Computed properties of KScC2O6 (R-3)

KScC2O6 was modelled from KAlC2O6 (R-3; itself a constructed crystal) by replacing Al by Sc.

Method
We optimised the atoms and lattice with plane-wave r2SCAN in our DFT code, keeping the symmetry. We then ran the hybrid HSE06 (VASP) on the result. For comparison we relaxed it with PBEsol (our DFT code) and the machine-learned potential SevenNet-0.

Computing times, on virtual CPUs of a shared AMD EPYC server
Method | k-points | One run
r2SCAN (our DFT code) | 7×7×7 | 47 s on 1 CPU
PBEsol (our DFT code) | 7×7×7 | 30 s on 1 CPU
r2SCAN (our DFT code, second run) | 7×7×7 | 26 s on 1 CPU
HSE12s (our DFT code) | 4×4×4 | 49 s on 1 CPU
HSE06 (VASP) | 4×4×4 | not given
HSE06+BSE (VASP) | 5×5×5 | not given
SevenNet-0 | n/a | under 1 s on 1 CPU
One run is the wall time to compute the 10-atom cell from scratch, at fixed geometry with those k-points, plus any analysis of its bands, orbitals and charges, which differs between methods. The time of a method with +BSE in its name includes its semilocal bands and screening, but not the run whose gap it borrows.

The formation energy's elemental references include diamond-cubic C.

Properties
Property | r2SCAN | HSE06 | PBEsol | SevenNet-0
Band gap (eV) | 4.36 | 5.83 | 3.79 | n/a
Formation energy (eV/atom) | −2.296 | n/a | −2.193 | −2.178
Volume per atom (Å³) | 12.79 | n/a | 12.77 | 13.44
Mean static permittivity | 7.8 | n/a | 8.5 | n/a
Bulk modulus (GPa) | n/a | n/a | 48 | 42
Harmonic-mean electron mass (m_e) | 1.233 | n/a | 1.198 | n/a
Long-wavelength refractive index | 1.66 | n/a | 1.71 | n/a

In r2SCAN the gap is direct; the valence edge is mainly O p; the conduction edge is mainly Sc d and C p. Excitons were added by the Bethe-Salpeter equation (HSE06+BSE, in VASP), on PBEsol bands moved rigidly to the gap of HSE06. In tests, such excitons' binding energies lay up to 35% above those of published calculations. The ions are held still. In a polar crystal their screening weakens the real binding, at times severalfold if it is well under 1 eV. The equation's k-mesh and limited bands can put its refractive index 5% off, or 10% near the absorption edge. HSE06's gap is often 1 to 3 eV too narrow in a wide-gap crystal, and about 1 eV in a thin film, which puts the excitons too low by as much, and an index up to 15% too high. In HSE06+BSE, the lowest direct exciton's binding energy is 1.71 eV, the lowest bright exciton's energy is 4.84 eV and the mean refractive index at 589 nm is 1.79. The binding energy counts from the smallest direct gap, and that exciton is dark or weak.

Stability
At 0 K, r2SCAN finds no imaginary vibration at the zone centre.

Structure
The crystal is trigonal (R-3). Its primitive cell in fractional coordinates:
a, b, c = 5.037, 5.037, 6.506 Å; α, β, γ = 90°, 112.77°, 120°
C 0.5302 0.7651 0.2953
C 0.4698 0.2349 0.7047
O 0.7372 0.0474 0.2917
O 0.2628 0.9526 0.7083
O 0.6019 0.5546 0.2917
O 0.3981 0.4454 0.7083
O 0.2443 0.6898 0.2917
O 0.7557 0.3102 0.7083
Sc 0 0.5 0.5
K 0 0 0

Sc has 6 O at 2.09 Å; C has 3 O at 1.28 Å.